Relaxed structures from a DFT study of interstitial H in amorphous In-Ga-Zn oxide (In:Ga:Zn = 4:2:3)

They can include metastable forms and reference structures, such as a clean host or a free molecule. Learned potentials proposed many of the starting structures, and made any amorphous part.

A periodic cell (Ga16HIn32O96Zn24, charge +1), relaxed in r2SCAN:
169
Lattice="13.0016 0 0 0 13.0016 0 0 0 13.0016" pbc="T T T"
Ga 11.269 10.243 0.029
O 8.616 1.118 0.119
In 5.121 1.902 0.129
Zn 10.075 4.517 0.275
O 7.849 8.651 0.263
In 7.506 10.704 0.304
O 9.757 6.354 0.515
O 1.461 12.558 0.613
O 12.31 1.709 0.784
O 3.225 2.433 0.753
O 4.542 7.892 0.872
Ga 2.165 3.889 1.02
O 5.761 5.034 1.042
O 11.112 11.952 1.009
Ga 4.253 9.679 1.223
O 2.873 5.522 1.291
Zn 1.502 6.941 1.429
O 12.577 7.113 1.354
Zn 12.722 12.892 1.384
O 10.639 9.34 1.521
O 5.712 10.741 1.54
O 5.957 0.971 1.716
Ga 4.485 6.247 1.697
In 8.873 7.714 1.879
O 10.945 4.09 2.023
In 7.971 0.984 2.057
Ga 12.462 3.002 2.068
O 8.17 11.785 2.061
O 2.894 10.333 2.244
Zn 5.03 12.429 2.337
Zn 2.041 12.044 2.388
O 1.076 3.714 2.485
Ga 11.974 8.399 2.459
Zn 9.88 10.907 2.52
H 10.487 0.412 2.755
O 8.154 2.955 2.786
In 6.71 4.493 2.925
O 7.582 6.466 2.938
O 3.366 0.153 3.147
O 2.227 7.478 3.199
O 9.78 0.775 3.308
Zn 11.13 5.655 3.279
O 10.6 7.511 3.389
O 8.601 9.355 3.365
O 0.293 12.368 3.364
O 4.869 6.161 3.484
O 0.026 9.456 3.523
Zn 2.018 9.296 3.582
Zn 3.821 1.954 3.796
O 12.18 2.404 3.841
In 10.01 2.976 3.809
In 7.134 10.761 3.848
O 5.272 3.183 3.899
O 5.608 12.096 4.169
O 12.779 5.668 4.305
O 10.662 11.152 4.321
Ga 12.484 10.992 4.369
Zn 0.494 0.949 4.56
In 6.457 7.166 4.576
In 0.804 3.923 4.653
O 9.949 4.857 4.667
O 6.074 9.219 4.748
O 2.045 2.279 4.753
In 3.215 6.625 4.751
In 9.75 8.649 4.982
O 6.943 4.826 5.116
In 3.629 12.193 5.091
O 2.869 10.181 5.204
In 9.934 12.883 5.408
O 7.967 12.034 5.472
O 4.438 1.118 5.617
Ga 5.963 3.27 5.612
Zn 6.3 0.162 5.738
O 9.94 2.059 5.742
O 2.224 5.151 5.776
Ga 8.619 5.28 5.819
O 8.34 7.178 5.836
O 12.045 0.38 6.025
In 12.826 6.754 5.98
O 4.786 7.251 6.033
O 1.769 12.973 6.016
O 12.901 10.672 6.194
O 11.332 8.104 6.263
O 1.494 7.905 6.425
In 4.8 9.482 6.381
O 6.918 1.893 6.494
O 12.861 3.338 6.598
In 2.765 1.732 6.701
Ga 11.569 2.095 6.715
Ga 1.783 9.745 6.678
O 9.318 9.784 6.748
O 4.942 11.623 6.816
O 4.996 3.619 7.14
Ga 0.431 12.313 7.138
Zn 3.412 4.651 7.175
O 8.661 4.369 7.383
Zn 8.404 11.384 7.395
In 8.697 2.249 7.54
O 9.381 0.062 7.557
In 8.216 8.236 7.735
In 11.458 9.596 7.714
Zn 5.374 7.03 7.938
O 6.197 9 7.912
O 3.252 9.133 7.856
O 12.939 6.048 7.972
O 1.611 11.053 7.997
O 2.319 3.176 8.132
O 10.682 2.28 8.418
O 3.727 0.95 8.489
In 0.529 4.115 8.474
O 3.799 6.098 8.494
O 7.129 6.656 8.521
In 1.874 7.3 8.538
Ga 4.733 12.422 8.456
O 12.91 0.287 8.588
In 5.63 2.321 8.696
O 6.275 0.293 9.015
O 9.925 8.31 9.011
O 12.872 8.537 9.057
O 11.014 11.081 9.114
In 10.833 0.213 9.167
In 8.08 5.096 9.348
O 8.004 10.661 9.266
O 7.601 2.96 9.445
In 11.475 6.871 9.387
Ga 2.595 10.266 9.401
O 10.082 5.407 9.663
O 4.323 11.087 9.712
In 6.096 9.833 9.84
Zn 2.811 2.066 9.855
Zn 10.733 3.658 9.926
O 1.816 5.422 9.921
O 4.321 3.309 10.09
Ga 3.629 5.018 10.051
O 12.596 3.544 10.166
O 2.391 8.54 10.217
Zn 7.547 12.432 10.206
Zn 0.605 12.693 10.305
In 9.771 9.954 10.363
O 9.092 0.528 10.509
O 1.5 11.075 10.719
O 1.54 1.334 11.045
O 5.651 8.28 11.049
O 11.834 0.466 11.159
O 12.421 6.69 11.241
In 0.403 8.695 11.251
In 8.273 2.332 11.421
O 7.38 5.669 11.373
O 6.539 11.292 11.518
O 4.397 5.725 11.562
Zn 0.984 5.63 11.706
O 11.097 8.937 11.66
Zn 4.596 11.625 11.745
In 12.823 2.348 11.81
O 10.088 3.304 11.809
In 3.721 7.857 11.837
O 4.218 0.425 12.03
Zn 7.163 7.469 11.975
O 6.446 3.078 12.141
Ga 5.948 4.87 12.197
O 9.477 11.014 12.188
In 10.196 0.039 12.394
O 1.771 7.366 12.487
O 3.606 10.108 12.506
Zn 2.459 0.913 12.721
O 0.875 3.994 12.698
Zn 1.778 10.881 12.666
Zn 11.307 7.142 12.761
O 0.115 9.948 12.952

A periodic cell (Ga16HIn32O96Zn24, charge +1), relaxed in HSE06:
169
Lattice="13.0016 0 0 0 13.0016 0 0 0 13.0016" pbc="T T T"
Ga 11.247 10.233 0
O 8.632 1.109 0.105
In 5.124 1.892 0.156
Zn 10.041 4.507 0.314
O 7.833 8.651 0.285
In 7.493 10.695 0.308
O 9.744 6.352 0.55
O 1.469 12.56 0.617
O 3.234 2.446 0.747
O 12.332 1.728 0.786
O 4.521 7.893 0.866
Ga 2.165 3.887 1.036
O 5.784 5.041 1.037
O 11.123 11.954 0.966
Ga 4.238 9.684 1.213
O 2.88 5.516 1.309
O 12.597 7.165 1.341
Zn 1.515 6.943 1.435
Zn 12.725 12.899 1.372
O 10.651 9.355 1.519
O 5.691 10.749 1.501
O 5.98 0.977 1.729
Ga 4.499 6.243 1.673
In 8.862 7.717 1.889
In 7.986 0.993 2.033
O 10.95 4.091 2.04
Ga 12.467 3.01 2.079
O 8.163 11.776 2.054
O 2.886 10.318 2.246
Zn 2.057 12.045 2.384
Zn 5.066 12.423 2.352
O 1.081 3.716 2.505
Ga 11.966 8.409 2.468
Zn 9.888 10.919 2.507
H 10.48 0.436 2.773
O 8.162 2.969 2.76
In 6.714 4.494 2.931
O 7.583 6.47 2.952
O 3.388 0.132 3.166
O 2.216 7.469 3.233
O 9.759 0.793 3.302
Zn 11.123 5.649 3.322
O 10.599 7.51 3.385
O 8.621 9.353 3.387
O 0.305 12.374 3.359
O 4.891 6.169 3.459
O 0.017 9.472 3.519
Zn 2.014 9.292 3.592
Zn 3.816 1.945 3.818
O 12.172 2.411 3.842
In 10.003 2.976 3.808
O 5.272 3.183 3.9
In 7.176 10.762 3.892
O 5.628 12.07 4.182
O 10.671 11.218 4.293
O 12.765 5.653 4.361
Ga 12.482 11.009 4.365
Zn 0.488 0.946 4.564
In 6.46 7.177 4.569
In 0.802 3.917 4.672
O 9.922 4.842 4.672
In 3.251 6.581 4.716
O 2.032 2.271 4.777
O 6.106 9.221 4.774
In 9.743 8.602 4.993
O 6.932 4.82 5.111
In 3.644 12.184 5.097
O 2.877 10.177 5.217
In 9.941 12.9 5.405
O 7.99 12.037 5.479
O 4.434 1.106 5.624
Ga 5.964 3.263 5.611
Zn 6.31 0.157 5.738
O 9.943 2.058 5.74
O 2.255 5.14 5.751
Ga 8.599 5.265 5.825
O 8.336 7.16 5.841
O 12.052 0.395 6.017
In 12.83 6.751 6.015
O 4.786 7.255 6.006
O 1.787 12.954 6.039
O 12.874 10.681 6.187
O 11.338 8.1 6.261
In 4.818 9.484 6.388
O 6.934 1.893 6.475
O 1.463 7.912 6.503
O 12.846 3.346 6.611
In 2.766 1.71 6.708
Ga 11.566 2.095 6.721
Ga 1.805 9.737 6.69
O 9.315 9.751 6.74
O 4.95 11.623 6.819
O 4.994 3.599 7.136
Ga 0.423 12.298 7.128
Zn 3.407 4.638 7.186
O 8.633 4.352 7.381
Zn 8.446 11.368 7.397
O 9.398 0.063 7.548
In 8.699 2.248 7.533
In 8.212 8.218 7.734
In 11.46 9.581 7.712
Zn 5.373 7.021 7.915
O 6.209 8.986 7.914
O 3.278 9.154 7.859
O 12.931 6.038 7.994
O 1.559 11.01 8.007
O 2.297 3.168 8.114
O 10.672 2.274 8.416
O 3.736 0.954 8.489
In 0.517 4.109 8.481
O 3.79 6.105 8.489
O 7.129 6.635 8.502
Ga 4.753 12.435 8.453
O 12.887 0.278 8.566
In 1.866 7.304 8.562
In 5.635 2.334 8.698
O 6.28 0.317 9.015
O 9.908 8.298 9.007
O 12.827 8.518 9.091
O 10.989 11.07 9.09
In 10.828 0.209 9.163
In 8.075 5.091 9.347
O 8.004 10.649 9.268
O 7.595 2.964 9.448
In 11.452 6.86 9.399
Ga 2.607 10.295 9.398
O 10.074 5.392 9.618
O 4.363 11.086 9.689
Zn 2.821 2.09 9.839
In 6.102 9.827 9.831
Zn 10.727 3.651 9.946
O 1.823 5.429 9.918
O 4.326 3.336 10.062
Ga 3.637 5.04 10.051
O 12.593 3.547 10.176
O 2.354 8.573 10.214
Zn 7.544 12.421 10.202
In 9.774 9.941 10.349
Zn 0.626 12.759 10.278
O 9.086 0.528 10.503
O 1.653 11.241 10.698
O 5.635 8.291 11.044
O 11.825 0.499 11.147
O 1.554 1.387 11.052
O 12.392 6.658 11.252
In 0.376 8.618 11.258
In 8.257 2.323 11.419
O 7.361 5.674 11.363
O 6.548 11.275 11.518
O 4.403 5.733 11.564
Zn 0.974 5.608 11.697
O 11.041 8.896 11.668
Zn 4.597 11.612 11.73
In 12.838 2.359 11.82
O 10.025 3.337 11.808
In 3.71 7.876 11.834
Zn 7.136 7.475 11.984
O 4.24 0.407 12.078
O 6.429 3.062 12.144
Ga 5.949 4.859 12.192
O 9.484 11.008 12.165
In 10.194 0.026 12.367
O 1.776 7.347 12.47
O 3.595 10.094 12.498
Zn 1.771 10.909 12.615
Zn 2.473 0.91 12.713
O 0.871 3.995 12.722
Zn 11.284 7.143 12.784
O 0.092 9.986 12.811

A periodic cell (Ga16HIn32O96Zn24, charge -1), relaxed in r2SCAN:
169
Lattice="13.0016 0 0 0 13.0016 0 0 0 13.0016" pbc="T T T"
Ga 11.283 10.217 0.02
In 5.202 1.937 0.214
O 7.828 8.662 0.194
In 7.54 10.722 0.213
Zn 9.615 4.262 0.645
O 1.406 12.608 0.608
O 9.701 6.215 0.654
O 12.368 1.742 0.797
O 3.296 2.434 0.854
O 4.476 7.947 0.913
O 11.114 11.961 0.934
O 5.769 5.081 1.013
Ga 2.248 3.904 1.059
Ga 4.25 9.747 1.216
O 2.897 5.556 1.349
O 12.555 7.118 1.374
Zn 1.47 6.91 1.49
O 10.629 9.386 1.535
O 5.723 10.802 1.477
Zn 12.655 12.93 1.452
Ga 4.522 6.292 1.697
O 6.034 1.078 1.846
In 8.828 7.758 1.83
In 8.076 1.017 1.98
O 8.178 11.767 1.985
Ga 12.525 3.013 2.091
O 8.359 3.261 2.142
O 11.024 4.072 2.072
O 2.912 10.362 2.288
Zn 5.061 12.489 2.281
Zn 2.031 12.061 2.351
O 1.12 3.77 2.492
Ga 11.918 8.401 2.476
Zn 9.923 11.043 2.472
In 6.813 4.545 2.844
O 7.523 6.545 2.92
O 3.368 0.186 3.085
Zn 11.051 5.676 3.257
O 2.078 7.48 3.282
O 9.565 0.915 3.382
O 10.54 7.529 3.386
O 8.574 9.369 3.356
O 0.303 12.37 3.367
O 4.848 6.213 3.493
O 12.998 9.497 3.48
Zn 1.98 9.324 3.577
Zn 3.873 1.985 3.703
In 10.027 2.931 3.727
In 7.109 10.775 3.749
O 5.377 3.185 3.79
O 12.261 2.392 3.857
O 5.574 12.083 4.121
O 12.684 5.609 4.319
O 10.632 11.181 4.31
Ga 12.449 11.009 4.363
O 9.791 4.822 4.526
Zn 0.525 0.96 4.556
In 6.449 7.204 4.596
O 2.12 2.331 4.719
In 0.806 3.925 4.654
In 3.214 6.666 4.744
O 6.026 9.253 4.689
In 9.687 8.711 4.996
In 3.621 12.217 5.033
O 6.937 4.846 5.08
O 2.853 10.201 5.201
In 9.882 12.971 5.288
O 7.921 12.055 5.418
O 4.479 1.142 5.53
Ga 5.953 3.298 5.541
Zn 6.293 0.2 5.662
O 9.983 2.143 5.749
O 2.165 5.223 5.771
Ga 8.605 5.319 5.806
O 8.342 7.211 5.842
In 12.87 6.75 5.934
O 1.79 0.015 5.998
O 12.073 0.404 6.007
O 4.749 7.302 6.029
O 11.403 8.163 6.078
O 12.888 10.692 6.187
In 4.808 9.532 6.362
O 6.93 1.953 6.459
O 1.47 7.946 6.47
In 2.831 1.794 6.649
O 12.897 3.331 6.604
Ga 11.586 2.111 6.696
Ga 1.799 9.777 6.688
O 9.278 9.813 6.847
O 4.896 11.667 6.787
O 4.867 3.579 7.008
Ga 0.428 12.343 7.094
Zn 3.348 4.71 7.18
Zn 8.188 11.442 7.296
O 8.753 4.415 7.361
O 9.454 0.045 7.487
In 8.731 2.311 7.5
In 11.551 9.463 7.665
O 12.929 6.021 7.934
In 8.229 8.197 7.883
O 6.195 9.011 7.866
O 3.25 9.169 7.88
Zn 5.333 7.11 7.951
O 1.572 11.07 8
O 2.287 3.204 8.115
O 7.078 6.498 8.274
O 3.677 0.963 8.439
O 10.706 2.363 8.422
Ga 4.729 12.454 8.442
In 0.48 4.09 8.502
O 3.77 6.138 8.49
H 9.992 11.161 8.542
O 12.871 0.249 8.585
In 5.623 2.385 8.61
In 1.87 7.356 8.565
O 10.204 8.21 8.816
O 6.205 0.407 9.032
O 12.926 8.506 9.098
O 10.793 11.006 9.083
In 10.838 0.362 9.16
In 8.065 5.104 9.33
O 7.594 2.967 9.373
In 11.546 6.737 9.403
Ga 2.595 10.312 9.419
O 4.319 11.134 9.701
Zn 7.636 12.27 9.735
Zn 2.821 2.114 9.803
O 10.05 5.391 9.756
In 6.137 9.835 9.811
O 1.793 5.436 9.909
O 4.326 3.362 10.004
Ga 3.618 5.06 10.048
O 7.946 8.741 10.083
O 12.557 3.537 10.225
Zn 10.67 3.664 10.181
O 2.337 8.598 10.267
Zn 0.645 12.781 10.291
O 9.07 0.459 10.386
In 9.748 9.556 10.493
O 1.58 11.224 10.703
O 5.438 8.29 10.956
O 11.833 0.516 11.14
O 1.622 1.371 11.065
In 8.155 2.217 11.336
O 7.31 5.73 11.267
O 12.417 6.553 11.288
In 0.379 8.573 11.33
O 6.639 11.306 11.387
O 4.326 5.707 11.603
Zn 7.198 7.645 11.638
Zn 1.037 5.585 11.728
Zn 4.688 11.626 11.699
O 11.145 8.749 11.765
In 12.901 2.34 11.856
O 9.868 3.245 11.935
In 3.669 7.888 11.875
O 6.404 3.116 12.092
O 9.6 10.928 12.104
Ga 5.948 4.933 12.167
O 4.296 0.368 12.252
In 10.155 12.982 12.302
O 1.749 7.325 12.53
O 3.591 10.174 12.517
Zn 1.773 10.959 12.618
O 1.013 3.952 12.691
Zn 2.521 0.919 12.776
Zn 11.255 6.883 12.821
O 0.127 9.989 12.872
O 8.423 0.877 12.959

A periodic cell (Ga16HIn32O96Zn24, charge -1), relaxed in HSE06:
169
Lattice="13.0016 0 0 0 13.0016 0 0 0 13.0016" pbc="T T T"
Ga 11.269 10.209 0.002
In 5.189 1.925 0.2
O 7.817 8.659 0.217
In 7.512 10.701 0.228
O 1.421 12.606 0.615
Zn 9.607 4.278 0.668
O 9.703 6.23 0.672
O 12.389 1.76 0.799
O 3.292 2.451 0.804
O 4.451 7.951 0.906
O 11.123 11.964 0.906
O 5.779 5.092 1.004
Ga 2.235 3.903 1.06
Ga 4.23 9.751 1.215
O 2.894 5.55 1.35
O 12.576 7.165 1.366
Zn 12.662 12.934 1.432
Zn 1.488 6.928 1.484
O 10.638 9.402 1.537
O 5.7 10.802 1.465
Ga 4.521 6.291 1.67
O 6.048 1.072 1.81
In 8.822 7.755 1.839
In 8.077 1.031 1.969
O 8.167 11.755 1.979
Ga 12.524 3.019 2.103
O 11.022 4.072 2.094
O 8.343 3.279 2.159
O 2.891 10.355 2.284
Zn 5.09 12.491 2.301
Zn 2.044 12.072 2.358
O 1.13 3.75 2.509
Ga 11.911 8.412 2.483
Zn 9.93 11.064 2.455
In 6.793 4.551 2.848
O 7.53 6.543 2.929
O 3.389 0.172 3.115
Zn 11.058 5.668 3.303
O 2.11 7.482 3.289
O 9.519 0.939 3.399
O 10.545 7.526 3.384
O 8.58 9.358 3.38
O 0.308 12.372 3.363
O 4.872 6.209 3.462
O 12.99 9.503 3.49
Zn 1.976 9.323 3.587
In 10.02 2.934 3.736
Zn 3.86 1.977 3.759
O 5.368 3.179 3.808
In 7.141 10.778 3.789
O 12.254 2.401 3.862
O 5.597 12.079 4.135
O 10.64 11.24 4.282
O 12.7 5.605 4.358
Ga 12.443 11.021 4.361
Zn 0.509 0.952 4.562
O 9.801 4.808 4.558
In 6.454 7.221 4.578
In 0.808 3.915 4.671
In 3.246 6.62 4.707
O 6.04 9.26 4.706
O 2.095 2.308 4.755
In 9.675 8.665 5.006
In 3.637 12.206 5.049
O 6.937 4.837 5.063
O 2.854 10.199 5.211
In 9.876 12.98 5.291
O 7.936 12.046 5.428
Ga 5.972 3.293 5.549
O 4.462 1.131 5.567
Zn 6.306 0.204 5.661
O 2.22 5.192 5.74
O 9.99 2.136 5.752
Ga 8.589 5.308 5.807
O 8.328 7.194 5.844
O 12.081 0.41 6.006
In 12.861 6.749 5.963
O 4.754 7.298 5.995
O 1.795 12.981 6.02
O 11.395 8.15 6.085
O 12.857 10.69 6.185
O 6.966 1.943 6.413
In 4.818 9.525 6.372
O 1.439 7.943 6.518
O 12.893 3.326 6.616
In 2.802 1.747 6.672
Ga 11.585 2.105 6.701
Ga 1.809 9.764 6.695
O 9.277 9.78 6.835
O 4.894 11.655 6.79
O 4.926 3.588 7.039
Ga 0.41 12.32 7.092
Zn 3.369 4.681 7.18
Zn 8.193 11.418 7.304
O 8.71 4.396 7.355
O 9.47 0.037 7.484
In 8.731 2.307 7.491
In 11.543 9.447 7.666
O 12.913 6.003 7.941
Zn 5.345 7.085 7.917
In 8.227 8.195 7.892
O 6.194 8.992 7.868
O 3.259 9.174 7.872
O 1.526 11.026 8.01
O 2.282 3.194 8.101
O 7.093 6.5 8.285
O 10.695 2.355 8.415
Ga 4.743 12.46 8.438
O 3.662 0.947 8.451
In 0.484 4.088 8.499
O 3.769 6.137 8.477
H 10 11.16 8.542
O 12.84 0.223 8.577
In 5.625 2.401 8.638
In 1.877 7.366 8.576
O 10.2 8.204 8.815
O 6.202 0.436 9.017
O 12.908 8.485 9.108
O 10.792 10.983 9.079
In 10.823 0.368 9.159
In 8.064 5.098 9.327
O 7.595 2.971 9.383
In 11.538 6.734 9.401
Ga 2.605 10.332 9.414
O 10.049 5.384 9.702
O 4.347 11.126 9.679
Zn 7.63 12.284 9.745
Zn 2.826 2.116 9.802
In 6.158 9.838 9.803
O 1.802 5.448 9.897
O 4.317 3.377 9.996
Ga 3.625 5.079 10.042
O 7.952 8.739 10.088
O 12.562 3.532 10.214
Zn 10.677 3.679 10.185
O 2.32 8.624 10.258
Zn 0.639 12.813 10.28
O 9.067 0.477 10.395
In 9.749 9.55 10.485
O 1.679 11.326 10.688
O 5.436 8.322 10.967
O 11.816 0.542 11.135
O 1.606 1.406 11.066
In 8.166 2.235 11.349
O 7.302 5.726 11.257
O 12.403 6.546 11.282
In 0.36 8.54 11.318
O 6.637 11.296 11.408
O 4.34 5.72 11.589
Zn 7.19 7.648 11.636
Zn 1.034 5.584 11.713
Zn 4.68 11.619 11.687
O 11.115 8.727 11.767
In 12.897 2.357 11.86
O 9.845 3.296 11.927
In 3.667 7.917 11.865
O 6.395 3.104 12.092
O 9.608 10.921 12.088
O 4.296 0.37 12.232
Ga 5.949 4.926 12.16
In 10.153 12.964 12.284
O 1.757 7.328 12.505
O 3.579 10.17 12.517
Zn 1.765 10.973 12.588
O 0.984 3.971 12.709
Zn 2.52 0.915 12.753
Zn 11.255 6.9 12.836
O 0.103 10.019 12.762
O 8.482 0.918 12.971

A periodic cell (Ga16HIn32O96Zn24, charge -1), relaxed in r2SCAN:
169
Lattice="13.0016 0 0 0 13.0016 0 0 0 13.0016" pbc="T T T"
O 8.475 0.95 0.025
Ga 11.497 10.195 0.082
O 7.865 8.608 0.22
O 0.283 9.717 0.211
In 7.516 10.67 0.278
In 5.18 1.908 0.393
O 1.364 12.53 0.625
Zn 9.643 4.196 0.684
O 9.719 6.163 0.66
O 12.401 1.718 0.819
O 3.233 2.452 0.792
O 4.543 7.896 0.844
O 11.152 11.88 0.871
Ga 2.187 3.922 1.029
O 5.747 5.066 1.019
Ga 4.265 9.68 1.208
O 2.894 5.551 1.287
Zn 1.513 6.946 1.442
O 12.575 6.961 1.473
O 10.672 9.297 1.478
O 5.75 10.697 1.543
Zn 12.637 12.918 1.497
Ga 4.5 6.272 1.708
In 8.893 7.709 1.849
In 8.108 0.997 2.048
O 6.065 1.077 2.019
O 8.198 11.747 2.019
Ga 12.539 2.97 2.139
O 8.375 3.266 2.135
O 11.042 4.043 2.12
Zn 5.03 12.438 2.22
O 2.938 10.359 2.256
Zn 2.055 12.071 2.375
O 1.127 3.768 2.508
Ga 11.992 8.369 2.457
Zn 9.924 10.945 2.461
In 6.82 4.535 2.814
O 7.508 6.55 2.875
O 3.385 0.174 3.129
O 2.09 7.499 3.239
O 9.718 0.897 3.305
Zn 11.121 5.637 3.302
O 8.623 9.339 3.322
O 10.616 7.505 3.407
O 0.315 12.367 3.379
O 4.776 6.362 3.491
O 0.014 9.468 3.506
Zn 2.008 9.339 3.565
Zn 3.853 1.994 3.687
O 5.17 3.381 3.703
In 9.997 2.926 3.767
In 7.139 10.731 3.777
O 12.31 2.379 3.903
O 5.591 12.041 4.09
O 10.67 11.153 4.282
O 12.717 5.6 4.401
Ga 12.484 11 4.37
Zn 0.56 0.944 4.601
O 9.781 4.83 4.551
In 6.42 7.18 4.574
In 0.843 3.91 4.696
O 2.146 2.307 4.754
In 3.149 6.707 4.787
O 6.119 9.235 4.808
O 6.845 4.967 5.021
In 9.732 8.653 4.966
In 3.712 12.216 5.099
Zn 6.495 0.407 5.217
O 2.874 10.193 5.206
In 9.933 12.972 5.229
O 7.373 2.13 5.313
Ga 5.947 3.301 5.4
O 7.977 12.035 5.362
O 4.593 1.156 5.52
O 10.085 2.131 5.738
O 2.26 5.159 5.798
Ga 8.534 5.278 5.783
O 8.339 7.183 5.842
O 1.849 0.001 6.034
O 12.109 0.375 6.05
In 12.806 6.76 6.007
O 4.748 7.282 6.074
O 12.94 10.681 6.183
O 11.323 8.123 6.26
O 1.49 7.91 6.385
In 4.778 9.488 6.397
O 12.909 3.328 6.642
In 2.924 1.782 6.654
Ga 1.767 9.772 6.67
O 9.303 9.778 6.728
Ga 11.614 2.089 6.767
O 4.828 11.579 6.897
O 5.039 3.468 7.021
Zn 3.516 4.627 7.135
Ga 0.464 12.366 7.143
In 8.593 2.228 7.275
O 8.497 4.336 7.331
Zn 8.411 11.424 7.279
O 9.4 0.084 7.404
H 6.914 1.513 7.612
In 8.206 8.266 7.738
In 11.47 9.614 7.698
O 6.158 8.983 7.932
O 3.187 9.111 7.879
O 12.935 6.044 7.992
Zn 5.381 7.041 7.971
O 1.574 11.056 8.03
O 2.344 3.204 8.114
O 10.61 2.313 8.404
O 3.683 0.941 8.455
In 0.527 4.107 8.502
O 3.814 6.06 8.486
O 7.153 6.673 8.535
In 1.866 7.298 8.512
Ga 4.678 12.409 8.514
O 12.93 0.317 8.619
In 5.679 2.311 8.816
O 9.909 8.34 9.047
O 12.867 8.508 9.032
O 10.983 11.151 8.994
In 10.796 0.272 9.086
O 7.96 10.701 9.174
In 8.091 5.097 9.358
In 11.455 6.886 9.412
Ga 2.524 10.238 9.434
O 6.008 0.26 9.483
O 7.553 3.079 9.598
O 10.117 5.36 9.582
Zn 2.739 2.063 9.779
In 6.061 9.842 9.835
O 4.216 11.069 9.778
O 1.791 5.424 9.912
Zn 10.69 3.6 10.043
Ga 3.601 4.996 10.037
O 4.279 3.287 10.077
O 12.584 3.485 10.192
O 2.354 8.5 10.231
In 9.767 10.062 10.307
Zn 7.543 12.391 10.257
Zn 0.543 12.644 10.341
O 9.087 0.522 10.433
O 1.365 10.973 10.779
O 5.601 8.235 10.986
O 1.639 1.248 11.099
O 11.823 0.48 11.155
O 12.338 6.704 11.324
In 0.402 8.697 11.288
In 8.211 2.308 11.436
O 7.33 5.661 11.379
O 11.326 9.331 11.483
O 6.485 11.186 11.503
O 4.352 5.696 11.555
Zn 0.978 5.63 11.694
In 12.892 2.299 11.84
In 3.698 7.836 11.835
Zn 4.595 11.61 11.755
O 9.97 3.306 11.917
Zn 7.097 7.458 11.961
O 9.268 11.054 12.074
O 6.34 3.026 12.18
Ga 5.905 4.835 12.179
In 10.143 12.97 12.312
O 1.751 7.312 12.488
O 3.58 10.061 12.501
O 0.931 3.985 12.671
Zn 1.777 10.844 12.743
O 4.296 0.113 12.827
Zn 2.492 0.87 12.837
Zn 11.373 6.623 12.951
